Relaxed structures: Fm-3m LiI(100) on P63mc CdSe(10-10)

5 cells of LiI(100) on 3 of CdSe(10-10), with [011] along [1-210]; the film is strained by +2.5% and +0.2% in the plane and −0.7% along its normal. The learned potential PET-MAD placed the film on the substrate, for up to three pairs of terminations. DFT then relaxed up to 6 Å on each side of the interface, with the rest of the substrate held and the rest of the film rigid, and the same atoms of each slab alone.

The interface (36 Cd, 35 I, 35 Li and 36 Se atoms), relaxed in r2SCAN+rVV10:
142
Lattice="4.3285 0 0 0 21.146 0 0 0 56" pbc="T T F"
Se 2.163 4.154 7.352
Se 2.163 11.203 7.352
Se 2.163 18.252 7.352
Cd 2.167 6.535 8.189
Cd 2.167 13.584 8.189
Cd 2.167 20.633 8.189
Cd 0 3.524 8.701
Cd 0 10.572 8.701
Cd 0 17.621 8.701
Se 0.001 0.805 8.82
Se 0.001 7.853 8.82
Se 0.001 14.902 8.82
Se 4.328 4.354 11.254
Cd 0.001 7.003 11.34
Se 4.328 11.402 11.254
Cd 0.001 14.052 11.34
Se 4.328 18.451 11.254
Cd 0.001 21.1 11.34
Se 2.164 0.87 12.532
Cd 2.164 3.523 12.532
Se 2.164 7.919 12.532
Cd 2.164 10.571 12.532
Se 2.164 14.967 12.532
Cd 2.164 17.62 12.532
Cd 2.164 -0.002 15.031
Se 2.164 4.394 15.031
Cd 2.164 7.047 15.031
Se 2.164 11.443 15.031
Cd 2.164 14.096 15.031
Se 2.164 18.492 15.031
Se 0 0.87 16.281
Cd 0 3.523 16.281
Se 0 7.919 16.281
Cd 0 10.571 16.281
Se 0 14.967 16.281
Cd 0 17.62 16.281
Cd 0 -0.002 18.78
Se 0 4.394 18.78
Cd 0 7.047 18.78
Se 0 11.443 18.78
Cd 0 14.096 18.78
Se 0 18.492 18.78
Se 2.164 0.87 20.029
Cd 2.164 3.523 20.029
Se 2.164 7.919 20.029
Cd 2.164 10.571 20.029
Se 2.164 14.967 20.029
Cd 2.164 17.62 20.029
Cd 2.164 -0.002 22.528
Se 2.164 4.394 22.528
Cd 2.164 7.047 22.528
Se 2.164 11.443 22.528
Cd 2.164 14.096 22.528
Se 2.164 18.492 22.528
Cd 0.001 3.503 23.738
Se 4.322 7.934 23.747
Cd 0 17.586 23.744
Se 4.325 0.854 23.803
Cd 0.001 10.594 23.786
Se 4.323 14.951 23.77
Se 4.312 4.434 26.242
Cd 4.295 7.179 26.269
Se 0.021 11.453 26.278
Cd 4.305 14.148 26.295
Se 0.033 18.405 26.251
Cd 4.297 21.047 26.293
Cd 2.152 3.145 26.869
Cd 2.188 10.385 27.35
Cd 2.201 17.488 27.462
Se 2.131 0.717 27.572
Se 2.128 7.779 27.585
Se 2.14 14.878 27.602
Li 2.013 13.586 29.759
I 2.47 18.854 30.017
Li 2.055 0.511 30.12
Li 2.057 8.082 30.126
I 2.339 10.918 30.19
I 4.226 2.283 30.745
I 4.223 6.376 30.854
I 4.212 14.85 31.05
Li 2.035 4.376 31.136
Li 2.023 16.555 31.256
I 2.019 0.042 33.731
Li 4.181 2.137 33.767
Li 4.196 6.56 33.801
I 2.023 8.561 33.803
I 2.034 4.277 33.878
Li 4.174 10.63 33.946
I 2.018 12.702 33.906
Li 4.189 14.6 33.912
I 2.002 17.075 33.903
Li 4.19 19.167 33.982
Li 2.011 0.069 36.786
I 4.175 2.183 36.786
Li 2.011 4.298 36.786
I 4.175 6.413 36.786
Li 2.011 8.527 36.786
I 4.175 10.642 36.786
Li 2.011 12.757 36.786
I 4.175 14.871 36.786
Li 2.011 16.986 36.786
I 4.175 19.1 36.786
I 2.011 0.069 39.751
Li 4.175 2.183 39.751
I 2.011 4.298 39.751
Li 4.175 6.413 39.751
I 2.011 8.527 39.751
Li 4.175 10.642 39.751
I 2.011 12.757 39.751
Li 4.175 14.871 39.751
I 2.011 16.986 39.751
Li 4.175 19.1 39.751
Li 2.011 0.069 42.717
I 4.175 2.183 42.717
Li 2.011 4.298 42.717
I 4.175 6.413 42.717
Li 2.011 8.527 42.717
I 4.175 10.642 42.717
Li 2.011 12.757 42.717
I 4.175 14.871 42.717
Li 2.011 16.986 42.717
I 4.175 19.1 42.717
I 2.012 0.066 45.612
I 2.012 4.295 45.612
I 2.012 8.525 45.612
I 2.012 12.754 45.612
I 2.012 16.983 45.612
Li 4.19 2.192 45.737
Li 4.19 6.421 45.737
Li 4.19 10.65 45.737
Li 4.19 14.879 45.737
Li 4.19 19.108 45.737
Li 2.016 0.072 48.397
Li 2.016 4.301 48.397
Li 2.016 8.53 48.397
Li 2.016 12.759 48.397
Li 2.016 16.988 48.397
I 4.18 2.18 48.648
I 4.18 6.41 48.648
I 4.18 10.639 48.648
I 4.18 14.868 48.648
I 4.18 19.097 48.648

The strained slab of Fm-3m LiI(100) alone (35 I and 35 Li atoms), relaxed in r2SCAN+rVV10:
70
Lattice="4.3285 0 0 0 21.146 0 0 0 32" pbc="T T F"
I 4.18 2.18 7.104
I 4.18 6.409 7.104
I 4.18 10.638 7.104
I 4.18 14.867 7.104
I 4.18 19.096 7.104
Li 2.014 0.068 7.354
Li 2.014 4.297 7.354
Li 2.014 8.526 7.354
Li 2.014 12.755 7.354
Li 2.014 16.985 7.354
Li 4.175 2.184 10.016
Li 4.175 6.413 10.016
Li 4.175 10.642 10.016
Li 4.175 14.871 10.016
Li 4.175 19.1 10.016
I 2.012 0.067 10.139
I 2.012 4.296 10.139
I 2.012 8.526 10.139
I 2.012 12.755 10.139
I 2.012 16.984 10.139
Li 2.011 0.069 13.034
I 4.175 2.183 13.034
Li 2.011 4.298 13.034
I 4.175 6.413 13.034
Li 2.011 8.527 13.034
I 4.175 10.642 13.034
Li 2.011 12.757 13.034
I 4.175 14.871 13.034
Li 2.011 16.986 13.034
I 4.175 19.1 13.034
I 2.011 0.069 15.999
Li 4.175 2.183 15.999
I 2.011 4.298 15.999
Li 4.175 6.413 15.999
I 2.011 8.527 15.999
Li 4.175 10.642 15.999
I 2.011 12.757 15.999
Li 4.175 14.871 15.999
I 2.011 16.986 15.999
Li 4.175 19.1 15.999
Li 2.011 0.069 18.965
I 4.175 2.183 18.965
Li 2.011 4.298 18.965
I 4.175 6.413 18.965
Li 2.011 8.527 18.965
I 4.175 10.642 18.965
Li 2.011 12.757 18.965
I 4.175 14.871 18.965
Li 2.011 16.986 18.965
I 4.175 19.1 18.965
I 2.012 0.066 21.86
I 2.012 4.295 21.86
I 2.012 8.525 21.86
I 2.012 12.754 21.86
I 2.012 16.983 21.86
Li 4.19 2.192 21.985
Li 4.19 6.421 21.985
Li 4.19 10.65 21.985
Li 4.19 14.879 21.985
Li 4.19 19.108 21.985
Li 2.016 0.072 24.645
Li 2.016 4.301 24.645
Li 2.016 8.53 24.645
Li 2.016 12.759 24.645
Li 2.016 16.988 24.645
I 4.18 2.18 24.896
I 4.18 6.41 24.896
I 4.18 10.639 24.896
I 4.18 14.868 24.896
I 4.18 19.097 24.896
